Relaxed point defects in V5SiC2 (I4/mcm)

Each is one defect in a periodic cell, named by the atoms that it adds and removes. Nearby atoms may have rearranged, and its site needn't be the most stable one. Unless it was free, the lattice is the bulk crystal's, which may come from another functional.

One interstitial F atom (C20FSi10V50), relaxed in LDA with the lattice free:
81
Lattice="8.4571 -2.819 -5.1834 2.819 8.4571 -5.1834 2.819 8.4571 5.1834" pbc="T T T"
F 8.473 5.643 -7.798
V 9.356 0.885 -6.578
V 10.428 3.687 -6.576
V 6.518 7.6 -6.576
V 10.416 9.352 -6.575
V 7.519 4.69 -6.456
V 9.427 6.597 -6.456
C 13.328 12.059 -5.29
C 7.652 0.824 -5.205
V 8.465 2.816 -5.196
C 9.298 4.818 -5.181
V 5.644 5.637 -5.196
C 7.647 6.469 -5.181
C 4.835 7.642 -5.207
V 8.48 8.471 -5.196
C 6.474 9.285 -5.205
C 12.112 9.274 -5.213
C 9.293 10.463 -5.205
V 11.298 11.272 -5.216
C 6.431 3.607 -5.122
C 10.514 7.68 -5.122
V 12.245 13.146 -3.956
V 7.61 -0.859 -3.836
V 9.354 0.884 -3.833
V 6.536 1.935 -3.822
V 4.76 3.71 -3.818
V 10.407 3.706 -3.833
V 7.592 4.764 -3.801
V 3.724 6.519 -3.837
V 9.353 6.523 -3.801
V 6.538 7.58 -3.833
V 4.774 9.346 -3.834
V 10.409 9.351 -3.822
V 7.591 10.403 -3.833
V 9.336 12.145 -3.836
Si 5.653 0.026 -2.612
Si 2.835 2.824 -2.608
Si 8.472 2.818 -2.615
Si 5.647 5.644 -2.613
Si 2.855 8.464 -2.617
Si 8.473 8.469 -2.615
Si 5.654 11.282 -2.621
Si 11.293 11.261 -2.612
Si 8.452 14.099 -2.617
V 1.956 0.887 -1.396
V 4.77 1.945 -1.394
V 6.536 3.709 -1.395
V 3.714 4.762 -1.396
V 9.352 4.763 -1.427
V 7.594 6.524 -1.427
V 4.765 7.58 -1.407
V 10.41 7.578 -1.395
V 6.54 9.357 -1.41
V 3.733 10.399 -1.394
V 9.348 10.392 -1.391
V 7.574 12.164 -1.394
V 4.768 13.206 -1.41
V 6.543 14.983 -1.407
C 6.436 7.685 -0.107
C 0.838 2.004 -0.024
V 2.835 2.824 -0.023
C 4.831 3.645 -0.024
C 2.014 4.821 -0.021
C 7.647 4.818 -0.048
V 5.645 5.651 -0.033
C 3.653 6.464 -0.023
C 9.298 6.469 -0.048
V 2.844 8.469 -0.012
V 8.466 8.472 -0.033
C 4.842 9.283 -0.016
C 7.653 10.47 -0.03
V 5.654 11.282 -0.023
C 6.465 13.281 -0.016
V 7.52 6.598 1.228
V 3.714 4.76 1.349
V 4.764 7.587 1.346
V 6.537 9.361 1.349
V 4.771 13.202 1.349
V 3.729 10.396 1.365
Si 2.841 8.462 2.57
V 2.843 8.455 5.151
